Relaxed structures from a DFT study of the reaction O-HfI3* + H2O → O-HfI2(OH)* + HI (co-reactant's ligand exchange; following O-H* + HfI4 → O-HfI3* + HI; the grafted Hf is bonded to two O and one OH of the surface) on hydroxylated monoclinic HfO2(-111), with 2.3 terminal OH and 2.3 bridging OH per nm²

They can include metastable forms and reference structures, such as a clean host or a free molecule. Learned potentials proposed many of the starting structures, and made any amorphous part.

A slab (H13Hf37I3O79), relaxed in r2SCAN+rVV10 with the first 45 atoms held:
132
Lattice="11.8704 0 0 -4.9449 11.0328 0 0 0 27.5" pbc="T T F"
H 5.751 0.775 6.004
H 0.148 4.439 6
H 6.411 8.122 6.001
O 6.536 0.742 6.556
O 0.933 4.409 6.553
O 7.196 8.091 6.554
H 7.313 2.317 6.789
H 1.708 5.995 6.787
H -3.897 9.674 6.787
O 7.827 3.063 7.194
O 2.221 6.74 7.193
O -3.384 10.418 7.194
O 10.59 0.437 7.717
O 4.985 4.115 7.717
O -0.62 7.793 7.717
O 4.18 0.523 7.891
O -1.425 4.201 7.891
O 4.84 7.878 7.891
O 1.743 1.992 8.309
Hf 9.5 2.307 8.263
O 8.008 5.67 8.308
Hf 3.895 5.984 8.263
O 2.403 9.348 8.307
Hf -1.71 9.662 8.263
Hf 6.26 0.164 8.485
O 8.253 0.694 8.528
Hf 3.756 2.563 8.468
Hf 0.655 3.841 8.484
O 2.648 4.372 8.528
Hf -1.849 6.241 8.467
Hf 6.92 7.519 8.484
O -2.957 8.05 8.527
Hf 4.416 9.918 8.467
Hf 0.508 0.409 8.787
Hf 6.774 4.087 8.787
Hf 1.168 7.764 8.787
O 5.817 2.115 9.188
O 0.213 5.793 9.187
O 6.478 9.47 9.187
O -0.555 2.245 9.378
O 5.71 5.923 9.378
O 0.105 9.6 9.378
O 8.502 3.201 9.728
O 2.897 6.879 9.728
O -2.708 10.556 9.728
O 3.703 2.752 10.432
O -1.898 6.452 10.433
O 4.356 10.128 10.43
O 6.611 0.153 10.793
O 1.008 3.84 10.794
O 7.281 7.513 10.793
O 0.191 0.296 10.933
O 6.466 3.97 10.943
O 0.864 7.655 10.942
Hf 5.495 1.977 11.301
Hf -0.117 5.655 11.29
Hf 6.156 9.342 11.293
Hf 6.001 5.956 11.536
O 4.233 0.402 11.619
Hf -0.287 2.286 11.561
O -1.389 4.09 11.592
O 4.881 7.771 11.578
Hf 0.393 9.638 11.585
O 9.616 1.679 11.684
O 4.017 5.356 11.679
Hf 2.912 7.188 11.738
O -1.569 9.031 11.701
Hf -2.684 10.844 11.742
Hf 8.514 3.491 11.762
Hf 8.35 0.116 11.991
Hf 2.769 3.789 11.963
Hf -2.846 7.473 11.986
O 1.752 1.781 12.302
O 8.049 5.465 12.333
O 2.415 9.158 12.339
O 7.227 1.95 12.531
O 1.624 5.642 12.532
O -3.95 9.336 12.504
O 5.177 10.341 12.828
O 4.535 2.946 12.864
O -1.047 6.646 12.856
O 5.997 6.247 13.538
O -0.29 2.567 13.6
O 0.386 9.898 13.656
O 3.199 7.231 13.877
O 8.84 3.526 13.962
O 2.41 3.668 14.017
O -3.196 7.34 14.047
O -2.335 10.956 13.991
O 3.029 10.988 14.095
Hf 1.399 1.675 14.402
Hf 7.748 5.38 14.481
Hf 2.149 9.015 14.497
Hf 1.982 5.591 14.705
O 6.274 8.729 14.681
Hf 7.609 1.937 14.796
Hf 4.521 3.288 14.834
O 6.49 3.797 14.818
Hf -1.107 6.873 14.815
Hf -3.604 9.272 14.811
Hf 5.151 10.541 14.787
O 0.242 0.06 14.928
O 0.023 5.025 14.897
O 5.539 1.413 15.003
Hf 5.025 7.168 15.01
O 0.933 7.395 15.018
O 9.668 1.471 15.248
Hf -1.288 3.466 15.211
Hf -0.605 10.779 15.189
O 4.027 5.302 15.294
O -1.538 8.852 15.341
O -2.353 5.39 15.531
O 3.934 8.994 15.576
O 3.073 1.924 15.695
O 0.528 2.569 16.119
O 6.663 6.363 16.064
O 1.128 9.938 16.125
H 7.184 7.102 16.492
O 7.906 8.604 16.684
O 7.7 2.122 16.815
O 1.979 4.737 16.796
H 1.539 10.306 16.912
H 2.761 5.13 17.216
H 6.924 2.458 17.288
Hf 2.053 2.722 17.329
H 9.049 2.774 17.296
O 9.932 3.287 17.296
H -3.286 8.712 17.358
H 10.533 2.904 17.958
I -1.793 10.982 18.042
I 4.752 3.637 18.16
I 0.634 2.677 19.714

A slab (H13Hf37I3O79), relaxed in r2SCAN+rVV10 with the first 45 atoms held:
132
Lattice="11.8704 0 0 -4.9449 11.0328 0 0 0 27.5" pbc="T T F"
H 5.751 0.775 6.004
H 0.148 4.439 6
H 6.411 8.122 6.001
O 6.536 0.742 6.556
O 0.933 4.409 6.553
O 7.196 8.091 6.554
H 7.313 2.317 6.789
H 1.708 5.995 6.787
H -3.897 9.674 6.787
O 7.827 3.063 7.194
O 2.221 6.74 7.193
O -3.384 10.418 7.194
O 10.59 0.437 7.717
O 4.985 4.115 7.717
O -0.62 7.793 7.717
O 4.18 0.523 7.891
O -1.425 4.201 7.891
O 4.84 7.878 7.891
O 1.743 1.992 8.309
Hf 9.5 2.307 8.263
O 8.008 5.67 8.308
Hf 3.895 5.984 8.263
O 2.403 9.348 8.307
Hf -1.71 9.662 8.263
Hf 6.26 0.164 8.485
O 8.253 0.694 8.528
Hf 3.756 2.563 8.468
Hf 0.655 3.841 8.484
O 2.648 4.372 8.528
Hf -1.849 6.241 8.467
Hf 6.92 7.519 8.484
O -2.957 8.05 8.527
Hf 4.416 9.918 8.467
Hf 0.508 0.409 8.787
Hf 6.774 4.087 8.787
Hf 1.168 7.764 8.787
O 5.817 2.115 9.188
O 0.213 5.793 9.187
O 6.478 9.47 9.187
O -0.555 2.245 9.378
O 5.71 5.923 9.378
O 0.105 9.6 9.378
O 8.502 3.201 9.728
O 2.897 6.879 9.728
O -2.708 10.556 9.728
O 3.703 2.752 10.433
O -1.899 6.45 10.433
O 4.356 10.124 10.43
O 6.61 0.155 10.794
O 1.009 3.839 10.794
O 7.28 7.512 10.794
O 0.191 0.295 10.934
O 6.467 3.97 10.942
O 0.863 7.654 10.941
Hf 5.492 1.979 11.304
Hf -0.117 5.654 11.289
Hf 6.157 9.341 11.294
Hf 6 5.954 11.537
O 4.232 0.403 11.623
Hf -0.285 2.284 11.56
O -1.388 4.089 11.591
O 4.882 7.77 11.588
Hf 0.392 9.637 11.584
O 9.615 1.679 11.682
O 4.016 5.358 11.675
Hf 2.91 7.187 11.738
O -1.571 9.03 11.698
Hf -2.684 10.844 11.743
Hf 8.515 3.492 11.76
Hf 8.351 0.114 11.986
Hf 2.771 3.79 11.967
Hf -2.846 7.471 11.986
O 1.753 1.781 12.305
O 8.048 5.463 12.335
O 2.415 9.157 12.337
O 7.228 1.952 12.533
O 1.622 5.643 12.532
O -3.95 9.333 12.504
O 5.178 10.344 12.827
O 4.541 2.959 12.868
O -1.049 6.644 12.855
O 5.996 6.228 13.543
O -0.295 2.56 13.597
O 0.378 9.885 13.651
O 3.193 7.228 13.878
O 8.84 3.534 13.965
O 2.407 3.671 14.018
O -3.196 7.335 14.049
O -2.34 10.952 13.99
O 3.026 10.986 14.087
Hf 1.4 1.674 14.407
Hf 7.748 5.378 14.486
Hf 2.143 9.015 14.496
Hf 1.979 5.591 14.708
O 6.273 8.725 14.671
Hf 7.599 1.923 14.783
Hf 4.516 3.286 14.849
Hf -1.107 6.876 14.815
Hf -3.607 9.271 14.811
Hf 5.151 10.54 14.787
O 0.239 0.056 14.93
O 6.504 3.784 14.864
O 0.015 5.025 14.897
O 5.527 1.403 14.969
Hf 5.022 7.167 15.005
O 0.93 7.398 15.025
Hf -1.289 3.453 15.204
Hf -0.61 10.775 15.188
O 9.661 1.474 15.251
O 4.026 5.304 15.295
O -1.539 8.849 15.341
O -2.353 5.403 15.567
O 3.935 8.995 15.568
O 3.065 1.93 15.693
O 0.508 2.569 16.116
O 6.66 6.365 16.066
O 1.132 9.951 16.13
H 7.179 7.113 16.486
O 7.898 8.593 16.68
O 7.615 1.86 16.821
O 1.977 4.745 16.792
H 1.605 10.461 16.797
H 8.891 2.621 17.218
O 9.718 3.236 17.22
H 2.758 5.136 17.217
H 6.822 2.146 17.3
Hf 2.02 2.733 17.345
H -3.307 8.725 17.363
H 9.479 4.05 17.676
I -1.843 10.979 18.025
I 4.779 3.586 18.112
I 0.765 2.817 19.778

A slab (H13Hf37I3O79), relaxed in r2SCAN+rVV10 with the first 45 atoms held:
132
Lattice="11.8704 0 0 -4.9449 11.0328 0 0 0 27.5" pbc="T T F"
H 5.751 0.775 6.004
H 0.148 4.439 6
H 6.411 8.122 6.001
O 6.536 0.742 6.556
O 0.933 4.409 6.553
O 7.196 8.091 6.554
H 7.313 2.317 6.789
H 1.708 5.995 6.787
H -3.897 9.674 6.787
O 7.827 3.063 7.194
O 2.221 6.74 7.193
O -3.384 10.418 7.194
O 10.59 0.437 7.717
O 4.985 4.115 7.717
O -0.62 7.793 7.717
O 4.18 0.523 7.891
O -1.425 4.201 7.891
O 4.84 7.878 7.891
O 1.743 1.992 8.309
Hf 9.5 2.307 8.263
O 8.008 5.67 8.308
Hf 3.895 5.984 8.263
O 2.403 9.348 8.307
Hf -1.71 9.662 8.263
Hf 6.26 0.164 8.485
O 8.253 0.694 8.528
Hf 3.756 2.563 8.468
Hf 0.655 3.841 8.484
O 2.648 4.372 8.528
Hf -1.849 6.241 8.467
Hf 6.92 7.519 8.484
O -2.957 8.05 8.527
Hf 4.416 9.918 8.467
Hf 0.508 0.409 8.787
Hf 6.774 4.087 8.787
Hf 1.168 7.764 8.787
O 5.817 2.115 9.188
O 0.213 5.793 9.187
O 6.478 9.47 9.187
O -0.555 2.245 9.378
O 5.71 5.923 9.378
O 0.105 9.6 9.378
O 8.502 3.201 9.728
O 2.897 6.879 9.728
O -2.708 10.556 9.728
O 3.704 2.75 10.43
O -1.898 6.46 10.434
O 4.357 10.135 10.439
O 6.618 0.15 10.8
O 1.008 3.842 10.78
O 7.278 7.514 10.806
O 0.193 0.292 10.934
O 6.469 3.97 10.943
O 0.865 7.66 10.942
Hf 5.501 1.974 11.307
Hf -0.121 5.654 11.288
Hf 6.135 9.357 11.324
Hf -0.283 2.283 11.519
Hf 6.003 5.958 11.538
O 4.232 0.404 11.619
O -1.394 4.091 11.574
O 4.88 7.769 11.593
Hf 0.398 9.641 11.579
O 9.624 1.68 11.689
O 4.016 5.365 11.665
Hf 2.908 7.192 11.736
O -1.573 9.027 11.698
Hf -2.677 10.841 11.738
Hf 8.505 3.482 11.762
Hf 8.371 0.111 12.028
Hf 2.777 3.8 11.951
Hf -2.847 7.463 11.99
O 1.751 1.786 12.29
O 8.049 5.461 12.341
O 2.42 9.166 12.352
O 7.224 1.939 12.538
O 1.618 5.644 12.519
O -3.942 9.325 12.518
O 4.546 2.981 12.86
O -1.058 6.639 12.866
O 5.171 10.326 12.876
O -0.281 2.619 13.551
O 5.999 6.221 13.55
O 0.369 9.867 13.645
O 8.82 3.523 13.939
O 3.183 7.208 13.862
O 2.412 3.684 14.003
O -2.313 10.963 13.983
O -3.202 7.317 14.077
O 3.053 11.007 14.149
Hf 1.418 1.687 14.379
Hf 7.747 5.36 14.492
Hf 2.141 9.008 14.499
Hf 1.982 5.603 14.699
O 6.273 8.739 14.725
O 0.249 0.087 14.782
Hf 4.501 3.29 14.842
Hf -1.114 6.855 14.828
Hf -3.61 9.291 14.756
O 5.467 1.405 14.923
Hf 7.572 1.924 14.858
O 6.496 3.782 14.911
O 0.023 5.038 14.861
Hf 5.136 10.564 14.927
Hf 5.011 7.172 15.003
O 0.918 7.405 15.032
Hf -1.266 3.437 15.082
Hf -0.593 10.748 15.185
O 4.017 5.309 15.309
O 9.679 1.565 15.361
O -1.573 8.837 15.357
O 3.907 8.939 15.548
O -2.343 5.325 15.578
O 3.021 1.966 15.706
O 0.462 2.577 16.084
O 6.664 6.372 16.076
O 1.155 9.976 16.129
H 7.162 7.088 16.528
O 7.843 8.833 16.731
H 1.661 10.609 16.666
O 7.452 1.63 16.806
O 1.93 4.76 16.792
H 6.586 9.822 17.131
O 5.769 10.411 17.082
H 2.709 5.147 17.226
H 6.69 1.905 17.332
Hf 1.986 2.748 17.331
H -3.297 8.953 17.352
H 10.924 0.21 17.527
I -1.772 11.024 18.052
I 4.694 3.627 18.158
I 0.443 2.573 19.607

A slab (H13Hf37I3O79), relaxed in r2SCAN+rVV10 with the first 45 atoms held:
132
Lattice="11.8704 0 0 -4.9449 11.0328 0 0 0 27.5" pbc="T T F"
H 5.751 0.775 6.004
H 0.148 4.439 6
H 6.411 8.122 6.001
O 6.536 0.742 6.556
O 0.933 4.409 6.553
O 7.196 8.091 6.554
H 7.313 2.317 6.789
H 1.708 5.995 6.787
H -3.897 9.674 6.787
O 7.827 3.063 7.194
O 2.221 6.74 7.193
O -3.384 10.418 7.194
O 10.59 0.437 7.717
O 4.985 4.115 7.717
O -0.62 7.793 7.717
O 4.18 0.523 7.891
O -1.425 4.201 7.891
O 4.84 7.878 7.891
O 1.743 1.992 8.309
Hf 9.5 2.307 8.263
O 8.008 5.67 8.308
Hf 3.895 5.984 8.263
O 2.403 9.348 8.307
Hf -1.71 9.662 8.263
Hf 6.26 0.164 8.485
O 8.253 0.694 8.528
Hf 3.756 2.563 8.468
Hf 0.655 3.841 8.484
O 2.648 4.372 8.528
Hf -1.849 6.241 8.467
Hf 6.92 7.519 8.484
O -2.957 8.05 8.527
Hf 4.416 9.918 8.467
Hf 0.508 0.409 8.787
Hf 6.774 4.087 8.787
Hf 1.168 7.764 8.787
O 5.817 2.116 9.188
O 0.213 5.793 9.187
O 6.478 9.47 9.187
O -0.556 2.245 9.378
O 5.71 5.923 9.378
O 0.104 9.6 9.378
O 8.502 3.201 9.728
O 2.897 6.879 9.728
O -2.708 10.556 9.728
O 3.705 2.754 10.435
O -1.9 6.447 10.431
O 4.354 10.118 10.428
O 6.609 0.162 10.796
O 1.008 3.839 10.799
O 7.278 7.511 10.792
O 0.19 0.296 10.935
O 6.468 3.967 10.944
O 0.86 7.652 10.941
Hf 5.488 1.982 11.302
Hf -0.115 5.655 11.289
Hf 6.159 9.338 11.293
Hf 5.999 5.954 11.537
O 4.231 0.405 11.619
Hf -0.287 2.284 11.576
O -1.387 4.089 11.592
O 4.881 7.768 11.588
Hf 0.39 9.638 11.586
O 9.607 1.678 11.679
O 4.015 5.353 11.676
Hf 2.91 7.182 11.739
O -1.571 9.033 11.7
Hf -2.687 10.847 11.742
Hf 8.523 3.501 11.758
Hf 8.355 0.106 11.975
Hf 2.767 3.786 11.973
Hf -2.846 7.473 11.982
O 1.758 1.784 12.302
O 8.047 5.468 12.331
O 2.409 9.151 12.332
O 7.229 1.957 12.549
O 1.621 5.639 12.537
O -3.952 9.336 12.499
O 5.177 10.341 12.823
O 4.546 2.954 12.875
O -1.048 6.645 12.852
O 5.992 6.222 13.542
O -0.306 2.532 13.608
O 0.379 9.901 13.655
O 3.192 7.226 13.878
O 8.838 3.542 13.961
O 2.407 3.665 14.025
O -3.203 7.346 14.037
O -2.347 10.951 13.988
O 3.016 10.978 14.067
Hf 1.388 1.674 14.407
Hf 7.75 5.384 14.487
Hf 2.14 9.012 14.492
Hf 7.605 1.927 14.716
Hf 1.972 5.583 14.715
O 6.267 8.722 14.665
Hf -1.106 6.885 14.81
Hf -3.612 9.272 14.807
Hf 5.145 10.538 14.782
O 0.229 0.053 14.937
Hf 4.521 3.287 14.854
O 6.512 3.782 14.878
O 0.013 5.028 14.926
O 5.558 1.41 14.999
Hf 5.019 7.166 15.002
O 0.933 7.394 15.02
O 9.608 1.461 15.242
Hf -0.619 10.79 15.191
Hf -1.314 3.468 15.272
O 4.028 5.3 15.298
O -1.545 8.859 15.338
O -2.359 5.436 15.546
O 3.928 8.997 15.57
O 3.088 1.908 15.687
O 0.534 2.558 16.121
O 6.656 6.368 16.065
O 1.119 9.94 16.114
H 7.175 7.113 16.488
O 7.894 8.601 16.678
O 2.001 4.728 16.802
O 7.628 1.913 16.888
H 1.5 10.224 16.948
O 9.738 3.248 17.143
H 8.499 2.415 17.167
H 2.788 5.119 17.213
Hf 2.036 2.717 17.345
H 6.865 2.301 17.354
H -3.306 8.724 17.358
H 9.668 4.029 17.7
I -1.805 10.967 18.037
I 4.809 3.579 18.122
I 0.789 2.792 19.779

A slab (H12Hf37I2O79), relaxed in r2SCAN+rVV10 with the first 45 atoms held:
130
Lattice="11.8704 0 0 -4.9449 11.0328 0 0 0 27.5" pbc="T T F"
H 5.751 0.775 6.004
H 0.148 4.439 6
H 6.411 8.122 6.001
O 6.536 0.742 6.556
O 0.933 4.409 6.553
O 7.196 8.091 6.554
H 7.313 2.317 6.789
H 1.708 5.995 6.787
H -3.897 9.674 6.787
O 7.827 3.063 7.194
O 2.221 6.74 7.193
O -3.384 10.418 7.194
O 10.59 0.437 7.717
O 4.985 4.115 7.717
O -0.62 7.793 7.717
O 4.18 0.523 7.891
O -1.425 4.201 7.891
O 4.84 7.878 7.891
O 1.743 1.992 8.309
Hf 9.5 2.307 8.263
O 8.008 5.67 8.308
Hf 3.895 5.984 8.263
O 2.403 9.348 8.307
Hf -1.71 9.662 8.263
Hf 6.26 0.164 8.485
O 8.253 0.694 8.528
Hf 3.756 2.563 8.468
Hf 0.655 3.841 8.484
O 2.648 4.372 8.528
Hf -1.849 6.241 8.467
Hf 6.92 7.519 8.484
O -2.957 8.05 8.527
Hf 4.416 9.918 8.467
Hf 0.508 0.409 8.787
Hf 6.774 4.087 8.787
Hf 1.168 7.764 8.787
O 5.817 2.115 9.188
O 0.213 5.793 9.187
O 6.478 9.47 9.187
O -0.555 2.245 9.378
O 5.71 5.923 9.378
O 0.105 9.6 9.378
O 8.502 3.201 9.728
O 2.897 6.879 9.728
O -2.708 10.556 9.728
O 3.714 2.773 10.443
O -1.888 6.466 10.43
O 4.349 10.129 10.431
O 6.617 0.179 10.815
O 1.023 3.841 10.805
O 7.277 7.511 10.778
O 0.187 0.298 10.937
O 0.867 7.655 10.948
O 6.465 3.965 10.952
Hf 5.485 1.989 11.325
Hf -0.106 5.655 11.289
Hf 6.153 9.336 11.282
O -1.39 4.096 11.539
Hf 5.998 5.959 11.533
O 4.219 0.406 11.579
Hf -0.293 2.296 11.557
O 4.875 7.766 11.577
Hf 0.392 9.653 11.582
O 9.608 1.681 11.679
Hf 8.52 3.508 11.745
O 4.019 5.348 11.705
Hf 2.908 7.182 11.745
O -1.563 9.031 11.711
Hf -2.691 10.841 11.745
Hf 8.353 0.119 12.006
Hf 2.782 3.773 12.006
Hf -2.843 7.474 11.972
O 1.734 1.787 12.31
O 8.048 5.488 12.311
O 2.408 9.16 12.343
O -3.961 9.313 12.484
O 7.239 1.97 12.597
O 1.622 5.629 12.552
O 5.172 10.32 12.823
O 4.526 2.892 12.917
O -1.045 6.635 12.86
O 6.015 6.254 13.536
O -0.323 2.612 13.6
O 0.406 10.005 13.641
O 8.887 3.58 13.865
O 3.185 7.235 13.878
O -2.359 10.9 13.931
O -3.172 7.344 14.05
O 2.423 3.664 14.079
O 3.036 11.001 14.115
Hf 1.357 1.653 14.388
Hf 7.771 5.4 14.463
Hf 2.142 9.04 14.497
Hf 1.965 5.592 14.718
O 6.289 8.713 14.686
Hf 7.67 2.017 14.769
O 6.503 3.825 14.825
Hf -1.097 6.883 14.819
Hf -3.592 9.272 14.794
Hf 5.153 10.5 14.779
O 0.237 0.044 14.925
Hf 4.528 3.291 14.94
O 0.005 5.034 14.945
Hf 5.02 7.162 15
O 0.93 7.415 15.03
O 9.712 1.429 15.181
O 5.659 1.46 15.183
Hf -1.357 3.437 15.231
Hf -0.622 10.836 15.183
O 4.044 5.327 15.306
O -1.518 8.893 15.36
O 3.059 1.725 15.579
O -2.348 5.416 15.571
O 3.932 8.971 15.574
O 0.529 2.58 16.128
O 6.68 6.366 16.071
O 1.115 9.954 16.12
O 8.611 3.044 16.457
H 7.195 7.108 16.489
O 7.943 8.664 16.692
O 2.034 4.772 16.8
H 8.185 3.789 16.897
H 1.033 9.51 16.967
H 2.884 5.112 17.124
O 4.204 3.356 17.181
Hf 2.148 2.748 17.263
H -3.226 8.771 17.341
H 4.751 2.706 17.64
I 3.381 0.047 18.148
I 1.083 2.921 19.785

A slab (H12Hf37I2O79), relaxed in r2SCAN+rVV10 with the first 45 atoms held:
130
Lattice="11.8704 0 0 -4.9449 11.0328 0 0 0 27.5" pbc="T T F"
H 5.751 0.775 6.004
H 0.148 4.439 6
H 6.411 8.122 6.001
O 6.536 0.742 6.556
O 0.933 4.409 6.553
O 7.196 8.091 6.554
H 7.313 2.317 6.789
H 1.708 5.995 6.787
H -3.897 9.674 6.787
O 7.827 3.063 7.194
O 2.221 6.74 7.193
O -3.384 10.418 7.194
O 10.59 0.437 7.717
O 4.985 4.115 7.717
O -0.62 7.793 7.717
O 4.18 0.523 7.891
O -1.425 4.201 7.891
O 4.84 7.878 7.891
O 1.743 1.992 8.309
Hf 9.5 2.307 8.263
O 8.008 5.67 8.308
Hf 3.895 5.984 8.263
O 2.403 9.348 8.307
Hf -1.71 9.662 8.263
Hf 6.26 0.164 8.485
O 8.253 0.694 8.528
Hf 3.756 2.563 8.468
Hf 0.655 3.841 8.484
O 2.648 4.372 8.528
Hf -1.849 6.241 8.467
Hf 6.92 7.519 8.484
O -2.957 8.05 8.527
Hf 4.416 9.918 8.467
Hf 0.508 0.409 8.787
Hf 6.774 4.087 8.787
Hf 1.168 7.764 8.787
O 5.817 2.115 9.188
O 0.213 5.793 9.187
O 6.478 9.47 9.187
O -0.555 2.245 9.378
O 5.71 5.923 9.378
O 0.105 9.6 9.378
O 8.502 3.201 9.728
O 2.897 6.879 9.728
O -2.708 10.556 9.728
O 3.699 2.761 10.432
O -1.898 6.45 10.436
O 4.356 10.129 10.434
O 6.609 0.153 10.795
O 1.014 3.843 10.793
O 7.279 7.502 10.793
O 0.193 0.292 10.934
O 6.471 3.975 10.941
O 0.868 7.656 10.947
Hf 5.487 1.982 11.311
Hf -0.114 5.655 11.294
Hf 6.151 9.34 11.299
Hf -0.279 2.287 11.519
Hf 6.003 5.953 11.542
O 4.225 0.402 11.618
O -1.386 4.09 11.59
O 4.884 7.773 11.601
Hf 0.391 9.641 11.586
O 9.622 1.681 11.676
O 4.017 5.368 11.679
Hf 2.91 7.195 11.738
O -1.576 9.02 11.688
Hf -2.684 10.827 11.742
Hf 8.509 3.486 11.762
Hf 8.349 0.126 11.995
Hf 2.787 3.79 11.984
Hf -2.847 7.46 11.993
O 1.749 1.782 12.302
O 2.421 9.173 12.347
O 8.052 5.457 12.351
O 7.227 1.952 12.527
O 1.632 5.64 12.533
O -3.959 9.306 12.502
O 5.185 10.358 12.844
O 4.541 2.975 12.855
O -1.048 6.651 12.865
O -0.298 2.573 13.566
O 6.009 6.223 13.551
O 0.372 9.888 13.642
O 3.186 7.245 13.875
O -2.366 10.892 13.944
O 8.837 3.516 13.956
O 2.429 3.672 14.066
O -3.19 7.309 14.081
O 3.062 11.02 14.111
Hf 1.401 1.633 14.383
Hf 7.757 5.36 14.507
Hf 2.127 9.039 14.503
Hf 1.997 5.619 14.706
O 6.269 8.745 14.686
O 0.028 5.033 14.829
Hf -1.105 6.859 14.831
Hf -3.606 9.259 14.806
Hf 5.146 10.556 14.81
O 0.235 0.061 14.934
O 5.513 1.403 14.896
Hf 7.59 1.929 14.854
Hf 4.512 3.271 14.882
O 6.501 3.79 14.934
Hf 5.017 7.178 14.992
O 0.929 7.411 15.05
Hf -1.234 3.427 15.105
Hf -0.631 10.797 15.185
O 4.034 5.347 15.317
O 9.691 1.534 15.381
O -1.537 8.848 15.35
O 3.063 1.76 15.593
O -2.327 5.32 15.59
O 3.933 9.007 15.567
O 0.554 2.6 16.097
O 6.655 6.378 16.084
O 1.138 10.006 16.12
H 7.173 7.12 16.504
O 7.911 8.649 16.698
H 1.635 10.637 16.665
O 7.432 1.683 16.816
O 1.883 4.829 16.802
O 4.221 3.329 17.096
Hf 2.184 2.792 17.242
H 6.617 1.912 17.275
H 2.423 5.375 17.387
H -3.269 8.769 17.359
H 4.572 4.145 17.468
I 3.257 0.03 18.085
I 1.408 3.14 19.855

A slab (H12Hf37I2O79), relaxed in r2SCAN+rVV10 with the first 45 atoms held:
130
Lattice="11.8704 0 0 -4.9449 11.0328 0 0 0 27.5" pbc="T T F"
H 5.751 0.775 6.004
H 0.148 4.439 6
H 6.411 8.122 6.001
O 6.536 0.742 6.556
O 0.933 4.409 6.553
O 7.196 8.091 6.554
H 7.313 2.317 6.789
H 1.708 5.995 6.787
H -3.897 9.674 6.787
O 7.827 3.063 7.194
O 2.221 6.74 7.193
O -3.384 10.418 7.194
O 10.59 0.437 7.717
O 4.985 4.115 7.717
O -0.62 7.793 7.717
O 4.18 0.523 7.891
O -1.425 4.201 7.891
O 4.84 7.878 7.891
O 1.743 1.992 8.309
Hf 9.5 2.307 8.263
O 8.008 5.67 8.308
Hf 3.895 5.984 8.263
O 2.403 9.348 8.307
Hf -1.71 9.662 8.263
Hf 6.26 0.164 8.485
O 8.253 0.694 8.528
Hf 3.756 2.563 8.468
Hf 0.655 3.841 8.484
O 2.648 4.372 8.528
Hf -1.849 6.241 8.467
Hf 6.92 7.519 8.484
O -2.957 8.05 8.527
Hf 4.416 9.918 8.467
Hf 0.508 0.409 8.787
Hf 6.774 4.087 8.787
Hf 1.168 7.764 8.787
O 5.817 2.115 9.188
O 0.213 5.793 9.187
O 6.478 9.47 9.187
O -0.555 2.245 9.378
O 5.71 5.923 9.378
O 0.105 9.6 9.378
O 8.502 3.201 9.728
O 2.897 6.879 9.728
O -2.708 10.556 9.728
O 3.699 2.763 10.434
O -1.9 6.447 10.437
O 4.355 10.121 10.433
O 6.607 0.155 10.793
O 1.014 3.843 10.794
O 7.278 7.499 10.793
O 0.193 0.291 10.933
O 6.471 3.974 10.941
O 0.867 7.656 10.947
Hf 5.483 1.984 11.315
Hf -0.113 5.655 11.294
Hf 6.153 9.338 11.298
Hf -0.278 2.286 11.516
Hf 6.002 5.95 11.543
O 4.223 0.405 11.619
O -1.385 4.09 11.596
O 4.886 7.773 11.611
Hf 0.39 9.641 11.586
O 9.621 1.681 11.667
O 4.015 5.371 11.675
Hf 2.908 7.198 11.741
O -1.577 9.019 11.685
Hf -2.684 10.827 11.743
Hf 8.51 3.485 11.761
Hf 8.35 0.123 11.984
Hf 2.79 3.793 11.989
Hf -2.847 7.458 11.994
O 1.749 1.783 12.302
O 2.417 9.174 12.349
O 8.051 5.454 12.355
O 7.226 1.95 12.529
O 1.631 5.642 12.533
O -3.959 9.304 12.502
O 5.192 10.366 12.837
O 4.548 2.989 12.864
O -1.049 6.652 12.866
O -0.308 2.555 13.563
O 6.002 6.201 13.556
O 0.365 9.888 13.638
O 3.179 7.247 13.88
O -2.375 10.891 13.944
O 8.829 3.502 13.953
O 2.424 3.672 14.066
O -3.195 7.304 14.082
O 3.075 11.023 14.092
Hf 1.402 1.632 14.381
Hf 7.751 5.353 14.512
Hf 2.112 9.047 14.515
Hf 1.994 5.619 14.709
O 6.261 8.746 14.668
Hf 7.569 1.911 14.841
O 0.024 5.034 14.824
Hf -1.11 6.859 14.831
Hf -3.61 9.259 14.803
Hf 5.146 10.555 14.802
O 0.228 0.061 14.938
O 5.512 1.401 14.871
Hf 4.511 3.269 14.903
O 6.513 3.775 14.995
Hf 5.012 7.178 14.988
Hf -1.235 3.428 15.094
O 0.922 7.414 15.053
Hf -0.632 10.794 15.194
O 4.031 5.348 15.319
O -1.543 8.846 15.346
O 9.679 1.553 15.433
O 3.064 1.763 15.589
O -2.333 5.312 15.589
O 3.934 9.017 15.564
O 0.545 2.601 16.091
O 6.652 6.382 16.08
O 1.128 10.03 16.115
H 7.169 7.13 16.496
H 1.61 10.766 16.569
O 7.893 8.64 16.69
O 7.342 1.326 16.756
O 1.88 4.832 16.797
O 4.187 3.32 17.103
Hf 2.168 2.787 17.247
H 8.129 1.289 17.305
H 2.49 5.348 17.339
H -3.301 8.775 17.362
H 4.616 4.055 17.552
I 3.168 0.014 18.073
I 1.351 3.14 19.849
